Relaxed structures from a DFT study of Cl on O's site in amorphous In-Ga-Zn oxide (In:Ga:Zn = 1:2:1)

They can include metastable forms and reference structures, such as a clean host or a free molecule. Learned potentials proposed many of the starting structures, and made any amorphous part.

A periodic cell (ClGa36In18O98Zn18, charge +1), relaxed in r2SCAN:
171
Lattice="12.8828 0 0 0 12.8828 0 0 0 12.8828" pbc="T T T"
O 11.377 0.127 0.053
O 3.756 5.629 0.293
O 3.417 2.651 0.538
Ga 1.095 9.292 0.642
O 12.715 5.325 0.803
O 9.358 6.755 0.833
Zn 4.898 1.328 0.917
In 1.788 6.23 0.856
Ga 4.611 7.256 0.912
In 10.935 8.05 1.14
O 10.325 10.115 1.145
O 6.403 6.684 1.162
In 8.274 10.495 1.18
O 8.78 1.989 1.26
Ga 9.372 3.775 1.343
Ga 2.368 12.062 1.423
Zn 12.299 1.032 1.5
Ga 6.269 4.797 1.459
O 2.359 10.248 1.551
Ga 5.236 11.118 1.599
O 6.87 11.948 1.558
O 12.855 8.562 1.873
O 4.082 12.553 1.86
O 3.1 7.5 1.964
O 7.93 4.605 2.155
O 1.126 0.214 2.281
Zn 3.405 3.767 2.266
Zn 8.123 6.94 2.34
O 5.144 9.473 2.39
O 5.964 1.686 2.494
Ga 12.468 4.462 2.471
O 1.781 4.854 2.53
Ga 7.748 1.297 2.656
O 10.612 3.948 2.704
O 12.822 2.633 2.788
O 5.014 4.752 2.809
O 7.914 9.035 2.81
Zn 3.256 9.152 2.911
O 11.245 0.347 3.272
O 10.866 8.044 3.336
Ga 12.036 9.483 3.32
Ga 1.455 1.781 3.419
O 3.13 2.386 3.577
Ga 6.285 8.985 3.843
O 8.215 12.759 3.82
Zn 4.669 1.203 3.92
O 10.613 10.598 3.934
Zn 0.042 12.285 3.932
In 10.745 2.285 4.035
O 12.436 5.521 3.992
O 8.771 6.469 4.043
O 8.516 2.469 4.081
O 0.487 10.425 4.072
Zn 8.312 4.431 4.19
Ga 9.929 12.241 4.332
Ga 5.185 5.654 4.403
O 5.252 7.512 4.394
In 1.607 5.472 4.488
In 9.33 9.027 4.485
Zn 10.757 6.285 4.566
O 3.203 9.529 4.802
O 5.859 10.565 4.838
O 3.526 12.639 4.796
O 0.809 0.915 4.896
O 6.673 5.036 5.332
O 3.563 5.685 5.367
Ga 4.181 11.043 5.435
O 7.495 8.687 5.468
O 5.646 1.71 5.646
O 10.051 0.668 5.685
In 7.824 1.043 5.679
O 1.46 3.791 5.717
O 11.379 2.913 5.912
O 9.446 4.941 5.927
In 1.335 9.763 5.905
Ga 2.142 0.308 6.008
O 10.197 7.747 5.994
O 9 10.99 6.033
In 8.125 6.644 6.079
In 3.923 7.776 6.124
Cl 1.023 7.178 6.179
Ga 7.165 10.617 6.172
Zn 6.395 3.452 6.527
O 1.266 11.721 6.602
Ga 0.05 3.471 6.811
O 6.731 12.438 6.781
In 3.15 3.54 6.861
Ga 4.929 0.585 7.03
Ga 11.299 1.163 7.046
O 3.148 1.42 7.098
O 12.459 9.594 7.061
O 7.935 2.51 7.209
O 4.24 11.627 7.211
Ga 10.082 3.903 7.267
O 2.918 9.205 7.319
Ga 10.984 8.557 7.409
O 0.215 1.705 7.473
O 4.933 3.972 7.603
O 5.284 7.166 7.554
Ga 9.644 11.39 7.75
O 11.244 12.313 7.741
O 11.928 4.7 7.754
O 6.75 9.955 7.844
O 7.978 7.074 8.138
O 10.37 2.254 8.225
In 0.029 11.258 8.276
Ga 6.543 8.244 8.369
O 10.046 9.755 8.515
O 1.904 3.829 8.586
Zn 5.193 5.507 8.667
Ga 3.287 10.402 8.679
O 5.486 0.873 8.849
O 11.168 7.407 8.858
In 6.28 11.725 8.898
O 8.57 12.42 8.92
O 9.403 4.483 8.956
In 8.508 1.685 9.079
Ga 12.13 5.897 9.131
O 1.86 11.432 9.246
In 1.189 1.786 9.278
Ga 8.31 5.83 9.469
O 0.951 6.484 9.664
Ga 2.226 5.11 9.872
O 6.681 5.09 9.876
O 4.515 11.035 9.887
O 3.82 6.026 9.984
O 2.889 8.839 10.039
Zn 10.663 3.399 10.055
O 5.946 8.338 10.099
O 0.084 9.537 10.115
O 12.833 0.076 10.218
Ga 4.567 1.53 10.301
O 12.541 2.743 10.365
In 10.939 8.89 10.371
O 2.742 1.34 10.51
Ga 1.251 8.155 10.48
O 4.655 3.346 10.64
Ga 4.233 7.719 10.573
O 11.53 5.174 10.731
O 7.018 11.044 10.717
Zn 8.891 11.534 10.712
O 7.532 2.213 10.835
O 10.139 1.661 10.895
Ga 6.484 3.682 11.021
O 8.779 6.554 11.074
O 10.558 10.751 11.126
In 0.969 11.398 11.111
Ga 11.872 1.155 11.389
Zn 3.966 11.895 11.509
O 2.002 4.404 11.579
Ga 6.088 9.599 11.582
O 5.156 0.672 11.897
Ga 10.282 5.96 12.017
O 11.248 7.615 12.002
In 12.809 4.01 12.052
Ga 3.879 4.051 12.222
Zn 8.936 1.336 12.342
O 4.753 8.217 12.263
Zn 6.684 12.373 12.31
Zn 2.09 1.571 12.372
O 1.448 7.892 12.357
Zn 7.755 7.292 12.546
O 8.625 12.3 12.507
O 2.31 12.406 12.458
O 7.567 9.163 12.62
O 5.15 10.861 12.641
O 10.181 4.203 12.657
O 0.229 2.026 12.777
O 5.906 3.964 12.775
O 0.056 10.639 12.799
Ga 11.127 11.221 12.8

A periodic cell (ClGa36In18O98Zn18, charge +1), relaxed in HSE06:
171
Lattice="12.8828 0 0 0 12.8828 0 0 0 12.8828" pbc="T T T"
O 11.371 0.138 0.067
O 3.732 5.599 0.302
O 3.417 2.639 0.534
Ga 1.061 9.3 0.635
O 12.759 5.3 0.81
O 9.356 6.773 0.846
Zn 4.884 1.308 0.915
In 1.793 6.235 0.883
Ga 4.61 7.214 0.893
In 10.901 8.089 1.132
O 10.299 10.138 1.141
O 6.4 6.67 1.171
In 8.256 10.473 1.18
O 8.787 2.005 1.268
Ga 9.39 3.78 1.355
Ga 2.353 12.045 1.395
Zn 12.307 1.044 1.505
Ga 6.283 4.787 1.458
O 6.856 11.905 1.526
O 2.326 10.238 1.553
Ga 5.221 11.101 1.571
O 4.067 12.531 1.812
O 12.81 8.591 1.862
O 3.12 7.49 1.954
O 7.941 4.602 2.157
O 1.129 0.204 2.271
Zn 3.41 3.782 2.269
Zn 8.135 6.935 2.359
O 5.146 9.491 2.408
O 5.976 1.67 2.48
Ga 12.497 4.454 2.48
O 1.794 4.872 2.56
Ga 7.763 1.346 2.676
O 10.641 3.926 2.704
O 12.855 2.633 2.783
O 5.033 4.753 2.812
O 7.918 9.029 2.82
Zn 3.263 9.146 2.893
O 11.253 0.374 3.303
O 10.846 8.071 3.333
Ga 12.014 9.503 3.319
Ga 1.476 1.766 3.401
O 3.142 2.38 3.556
Ga 6.296 8.995 3.843
O 8.218 12.791 3.819
Zn 4.689 1.22 3.924
O 10.591 10.619 3.925
Zn 0.057 12.293 3.939
O 12.447 5.526 3.988
In 10.746 2.3 4.054
O 8.528 2.484 4.101
O 8.793 6.453 4.058
O 0.461 10.42 4.09
Zn 8.309 4.44 4.21
Ga 9.928 12.267 4.328
Ga 5.19 5.673 4.399
O 5.288 7.525 4.401
In 1.608 5.482 4.51
Zn 10.777 6.322 4.549
In 9.335 9.047 4.498
O 3.208 9.524 4.793
O 3.556 12.618 4.758
O 0.854 0.914 4.89
O 5.881 10.551 4.856
O 6.671 5.048 5.334
O 3.556 5.761 5.327
Ga 4.196 11.03 5.415
O 7.525 8.685 5.478
O 5.664 1.688 5.64
O 10.041 0.677 5.698
In 7.828 1.035 5.694
O 1.475 3.823 5.755
O 11.392 2.917 5.919
In 1.346 9.746 5.891
Ga 2.191 0.28 5.971
O 9.434 4.94 5.966
O 10.216 7.767 5.996
O 9.004 10.999 6.047
In 8.152 6.651 6.083
In 3.937 7.785 6.109
Cl 0.996 7.189 6.174
Ga 7.178 10.613 6.187
Zn 6.384 3.447 6.515
O 1.294 11.708 6.563
Ga 0.057 3.471 6.822
O 6.736 12.428 6.793
In 3.129 3.482 6.904
Ga 4.952 0.562 7.024
Ga 11.281 1.189 7.058
O 3.175 1.393 7.067
O 12.479 9.603 7.064
O 7.879 2.466 7.235
O 4.235 11.621 7.181
Ga 10.12 3.947 7.302
O 2.918 9.196 7.302
Ga 11.005 8.567 7.414
O 0.2 1.718 7.498
O 4.906 4.005 7.55
O 5.272 7.19 7.556
O 11.249 12.332 7.739
O 11.943 4.708 7.768
Ga 9.653 11.398 7.757
O 6.764 9.955 7.854
O 7.968 7.067 8.137
O 10.344 2.278 8.224
In 0.044 11.292 8.209
Ga 6.545 8.246 8.361
O 10.075 9.768 8.515
O 1.896 3.808 8.603
Zn 5.187 5.514 8.642
Ga 3.264 10.39 8.665
O 5.47 0.848 8.851
O 11.19 7.423 8.864
In 6.265 11.71 8.901
O 8.579 12.424 8.923
O 9.428 4.518 8.976
In 8.501 1.677 9.076
Ga 12.128 5.904 9.151
O 1.823 11.404 9.232
In 1.147 1.799 9.312
Ga 8.295 5.831 9.474
O 0.955 6.471 9.681
O 6.675 5.066 9.844
Ga 2.229 5.101 9.87
O 4.489 11.041 9.853
O 3.819 6.016 9.972
O 2.89 8.817 10.034
Zn 10.633 3.418 10.104
O 5.942 8.34 10.087
O 12.829 0.102 10.239
O 0.098 9.515 10.154
Ga 4.554 1.51 10.298
O 12.519 2.765 10.381
In 10.966 8.907 10.37
O 2.729 1.339 10.492
Ga 1.262 8.139 10.502
O 4.657 3.32 10.646
Ga 4.239 7.706 10.554
O 7.002 11.031 10.709
Zn 8.88 11.535 10.711
O 7.539 2.225 10.822
O 11.541 5.193 10.756
O 10.138 1.673 10.911
Ga 6.476 3.679 11.01
O 8.748 6.516 11.095
O 10.545 10.744 11.134
In 0.925 11.393 11.091
Ga 11.862 1.171 11.411
Zn 3.957 11.871 11.499
O 2.011 4.373 11.559
Ga 6.092 9.576 11.577
O 5.145 0.648 11.885
Ga 10.272 5.972 12.022
O 11.206 7.636 12.006
In 12.829 4.018 12.052
Ga 3.874 4.03 12.22
O 4.776 8.162 12.245
Zn 8.917 1.34 12.346
Zn 6.672 12.341 12.302
Zn 2.088 1.556 12.361
O 1.437 7.886 12.38
O 2.287 12.378 12.43
O 8.612 12.31 12.492
Zn 7.743 7.281 12.562
O 7.565 9.155 12.617
O 5.124 10.815 12.621
O 10.187 4.225 12.673
O 0.229 2.032 12.768
O 5.909 3.987 12.762
O 0.035 10.651 12.791
Ga 11.107 11.239 12.799

A periodic cell (ClGa36In18O98Zn18, charge -1), relaxed in r2SCAN:
171
Lattice="12.8828 0 0 0 12.8828 0 0 0 12.8828" pbc="T T T"
O 3.648 5.704 0.186
O 3.321 2.689 0.587
Ga 1.175 9.197 0.611
O 12.709 5.183 0.773
O 9.309 6.932 0.811
Ga 4.558 7.28 0.773
Zn 4.775 1.397 1.003
In 1.7 6.296 0.969
O 6.349 6.734 1.071
O 10.239 10.138 1.143
In 8.196 10.555 1.137
O 8.547 1.968 1.23
In 10.969 8.157 1.201
Ga 9.192 3.743 1.311
Ga 6.187 4.861 1.448
Ga 2.276 12.002 1.433
Zn 12.159 1.024 1.507
O 2.398 10.193 1.515
O 6.883 12.136 1.626
O 0.238 7.993 1.66
Ga 5.24 11.264 1.684
O 3.172 7.545 1.941
O 3.959 12.59 1.906
O 7.83 4.656 2.172
Zn 8.096 7.027 2.322
O 0.919 12.88 2.272
Zn 3.202 3.699 2.457
O 10.591 3.833 2.499
Ga 12.5 4.363 2.48
O 5.21 9.65 2.512
Ga 7.579 1.095 2.591
O 5.818 1.639 2.609
O 1.681 4.916 2.629
O 12.813 2.541 2.804
O 4.888 4.732 2.751
O 8.001 9.134 2.808
Zn 3.332 9.162 2.957
O 11.019 0.476 3.133
O 11.066 8.001 3.316
Ga 1.277 1.492 3.47
Ga 0.065 8.197 3.549
O 2.95 2.168 3.617
Zn 12.593 11.795 3.736
Ga 6.376 9.066 3.913
O 0.528 9.994 3.871
O 8.107 12.729 3.903
Zn 4.543 1.03 4.002
In 10.61 2.338 3.994
O 12.228 5.33 4.043
O 8.727 6.444 3.993
O 10.816 10.845 3.988
O 8.413 2.466 4.066
Zn 8.184 4.416 4.178
Ga 5.139 5.66 4.322
Ga 9.869 12.327 4.329
O 5.384 7.507 4.37
In 9.624 9.187 4.44
In 1.379 5.948 4.511
Zn 10.62 6.181 4.55
O 0.637 0.483 4.865
O 3.191 9.366 4.858
O 3.546 12.436 4.964
O 5.826 10.493 5.076
O 6.603 5.035 5.292
O 3.548 5.665 5.295
O 7.678 8.753 5.391
O 1.318 4.085 5.642
O 9.984 0.698 5.721
In 7.772 1.095 5.691
O 5.585 1.71 5.709
In 1.295 9.618 5.76
O 11.263 2.941 5.876
O 9.349 4.963 5.94
O 10.248 7.746 5.945
Ga 4.189 10.893 5.88
Ga 2.072 0.166 5.975
In 8.102 6.726 6.02
O 9.146 10.907 6.046
In 4.038 7.737 6.108
Ga 7.302 10.62 6.215
Zn 6.344 3.504 6.508
Ga 12.824 3.571 6.69
In 3.045 3.741 6.679
O 1.499 11.469 6.707
O 7.008 12.419 6.852
Ga 11.291 1.175 7.016
O 2.943 1.52 6.999
Cl 1.66 7.189 7.024
O 12.53 9.467 7.03
Ga 4.739 0.862 7.146
O 7.933 2.624 7.209
O 3.726 9.548 7.244
Ga 9.934 3.86 7.264
O 0.177 1.803 7.374
Ga 10.998 8.508 7.405
O 5.406 7.059 7.511
O 4.427 11.944 7.471
O 4.832 3.904 7.584
O 11.386 12.285 7.638
Ga 9.742 11.42 7.737
O 11.839 4.708 7.753
O 6.854 9.948 7.89
O 8.034 7.109 8.111
O 10.336 2.231 8.234
In 0.085 11.128 8.266
Ga 6.557 8.238 8.355
O 1.913 3.867 8.513
O 10.17 9.776 8.511
Zn 5.222 5.425 8.654
In 6.194 11.774 8.79
O 5.512 1.032 8.895
O 11.163 7.368 8.87
Ga 3.32 10.295 8.865
O 9.365 4.489 8.981
O 8.75 12.449 8.953
In 8.461 1.664 9.051
In 1.209 1.862 9.161
Ga 12.066 5.824 9.176
O 1.884 11.328 9.35
Ga 8.334 5.893 9.473
Ga 2.249 5.088 9.829
O 0.867 6.372 9.812
O 2.842 8.655 9.784
O 6.71 5.135 9.929
O 3.839 5.998 9.94
Zn 10.594 3.399 10.097
O 5.933 8.334 10.076
O 0.043 9.501 10.098
O 4.532 10.882 10.119
O 12.839 0.067 10.173
Ga 4.54 1.602 10.341
O 12.543 2.747 10.296
Ga 1.207 8.105 10.443
In 10.881 8.82 10.397
O 2.714 1.339 10.468
Ga 4.227 7.686 10.524
O 6.97 11.207 10.636
O 4.661 3.402 10.66
Zn 8.879 11.538 10.703
O 7.514 2.208 10.832
O 11.448 5.136 10.803
O 10.154 1.687 10.956
O 8.85 6.796 10.985
Ga 6.498 3.705 11.056
O 10.51 10.683 11.153
In 0.863 11.385 11.156
Ga 11.893 1.155 11.35
O 2.047 4.252 11.471
Ga 5.944 9.76 11.46
Zn 3.913 11.959 11.602
O 5.079 0.752 11.953
In 0.01 4.003 11.971
Ga 10.207 6.016 12.071
O 11.296 7.609 12.067
O 1.596 7.894 12.25
O 4.625 8.357 12.186
Zn 8.884 1.357 12.329
Zn 2.045 1.594 12.339
Ga 3.845 4.063 12.257
Zn 6.648 12.477 12.253
O 9.687 4.301 12.545
Zn 7.751 7.45 12.484
O 7.426 9.296 12.543
O 8.577 12.303 12.504
O 2.223 12.414 12.475
O 5.195 11.003 12.726
O 0.176 2.019 12.751
O 5.853 3.97 12.794
O 0.018 10.49 12.839
Ga 11.103 11.172 12.813
O 11.434 0.054 12.864

A periodic cell (ClGa36In18O98Zn18, charge -1), relaxed in HSE06:
171
Lattice="12.8828 0 0 0 12.8828 0 0 0 12.8828" pbc="T T T"
O 3.634 5.659 0.199
O 3.333 2.655 0.561
Ga 1.113 9.202 0.613
O 12.764 5.185 0.757
Ga 4.559 7.227 0.777
O 9.348 6.946 0.859
Zn 4.772 1.33 0.973
In 1.715 6.304 0.989
O 6.353 6.716 1.083
O 8.518 2.058 1.196
O 10.207 10.184 1.179
In 8.163 10.513 1.167
Ga 9.21 3.795 1.274
In 10.959 8.23 1.266
Ga 6.2 4.845 1.435
Ga 2.241 11.981 1.394
Zn 12.152 1.029 1.472
O 2.332 10.175 1.545
O 6.8 12.004 1.527
Ga 5.177 11.167 1.614
O 0.207 8.019 1.702
O 3.938 12.535 1.834
O 3.186 7.504 1.947
O 7.851 4.689 2.154
O 0.893 12.85 2.26
Zn 3.222 3.684 2.434
O 10.626 3.888 2.423
Zn 8.143 7.01 2.38
Ga 12.551 4.381 2.459
O 5.213 9.591 2.501
O 5.827 1.631 2.562
O 1.702 4.91 2.628
Ga 7.631 1.35 2.681
O 4.919 4.709 2.748
O 12.833 2.565 2.792
O 8.032 9.103 2.839
Zn 3.33 9.132 2.932
O 10.876 0.686 2.96
Ga 1.275 1.478 3.415
O 11.079 8.085 3.379
O 2.951 2.133 3.561
Ga 0.106 8.179 3.601
O 8.101 12.81 3.826
Ga 6.399 9.033 3.907
Zn 12.73 11.707 3.88
Zn 4.562 1.024 3.973
In 10.651 2.467 3.971
O 12.244 5.327 4.025
O 8.797 6.385 4.037
O 10.861 10.978 3.981
O 8.427 2.53 4.069
O 0.572 9.912 4.073
Ga 9.904 12.485 4.124
Zn 8.197 4.456 4.214
Ga 5.172 5.633 4.322
O 5.438 7.472 4.372
In 1.404 5.942 4.5
Zn 10.696 6.269 4.534
In 9.684 9.299 4.52
O 0.641 0.482 4.822
O 3.257 9.325 4.828
O 3.529 12.394 4.864
O 5.857 10.442 5.074
O 6.616 5.011 5.304
O 3.571 5.67 5.269
O 7.725 8.72 5.398
O 9.998 0.729 5.623
O 1.346 4.104 5.647
In 7.81 1.039 5.725
O 5.628 1.649 5.656
O 11.339 2.956 5.844
Ga 4.199 10.886 5.796
Ga 2.108 0.18 5.907
In 1.445 9.58 5.932
O 10.319 7.794 5.978
O 9.362 4.958 6.074
In 8.222 6.747 6.057
In 4.052 7.713 6.064
O 9.158 10.841 6.077
Ga 7.317 10.573 6.233
Zn 6.356 3.462 6.497
Ga 12.871 3.571 6.701
In 3.051 3.723 6.673
O 1.466 11.542 6.664
Ga 11.275 1.225 6.945
O 2.994 1.533 6.877
O 7.069 12.357 6.873
Cl 1.678 7.116 7.022
Ga 4.757 0.848 7.097
O 12.628 9.476 7.142
O 3.477 9.569 7.19
O 7.828 2.496 7.26
O 4.457 11.927 7.347
O 0.187 1.808 7.38
Ga 10.073 3.952 7.4
O 4.832 3.907 7.547
O 5.329 7.101 7.545
Ga 11.082 8.53 7.452
O 11.356 12.335 7.575
Ga 9.746 11.424 7.739
O 11.883 4.724 7.77
O 6.786 9.919 7.88
O 8.003 7.099 8.131
O 10.322 2.249 8.161
In 0.078 11.267 8.201
Ga 6.536 8.221 8.362
O 1.904 3.851 8.494
O 10.223 9.797 8.524
Zn 5.218 5.416 8.627
In 6.129 11.745 8.771
O 5.437 0.974 8.871
O 11.178 7.37 8.908
Ga 3.225 10.247 8.87
O 8.794 12.448 8.973
In 8.533 1.654 9.054
O 9.413 4.537 9.098
In 1.127 1.905 9.205
Ga 12.057 5.811 9.228
O 1.806 11.297 9.351
Ga 8.312 5.918 9.514
Ga 2.255 5.072 9.805
O 0.876 6.35 9.827
O 2.833 8.621 9.817
O 6.699 5.128 9.914
O 3.841 5.969 9.928
O 4.476 10.907 10.01
O 5.919 8.323 10.078
O 12.795 0.082 10.151
O 0.058 9.463 10.201
Ga 4.5 1.566 10.319
O 12.49 2.79 10.329
O 2.671 1.337 10.438
In 10.918 8.85 10.412
Ga 4.229 7.647 10.517
Ga 1.206 8.071 10.492
Zn 10.293 3.595 10.584
O 6.921 11.164 10.617
O 4.661 3.357 10.655
Zn 8.834 11.508 10.696
O 7.539 2.234 10.798
O 11.487 5.212 10.896
O 10.116 1.724 10.987
Ga 6.481 3.688 11.026
O 8.826 6.812 11.028
In 0.764 11.377 11.147
O 10.474 10.674 11.172
Ga 11.866 1.197 11.321
O 2.074 4.221 11.435
Ga 5.957 9.703 11.468
Zn 3.868 11.922 11.541
O 5.053 0.695 11.913
In 0.07 4.004 11.972
Ga 10.224 6.127 12.112
O 11.276 7.7 12.127
Ga 3.852 4.034 12.248
O 4.648 8.269 12.18
Zn 8.828 1.305 12.342
Zn 2.042 1.56 12.323
O 1.585 7.88 12.299
Zn 6.603 12.385 12.28
O 2.175 12.369 12.435
O 9.655 4.367 12.481
Zn 7.724 7.42 12.543
O 8.556 12.285 12.486
O 7.427 9.274 12.556
O 0.183 2.02 12.742
O 5.081 10.898 12.658
O 11.43 0.067 12.812
O 5.859 3.99 12.765
Ga 11.047 11.202 12.819
O 12.851 10.507 12.866
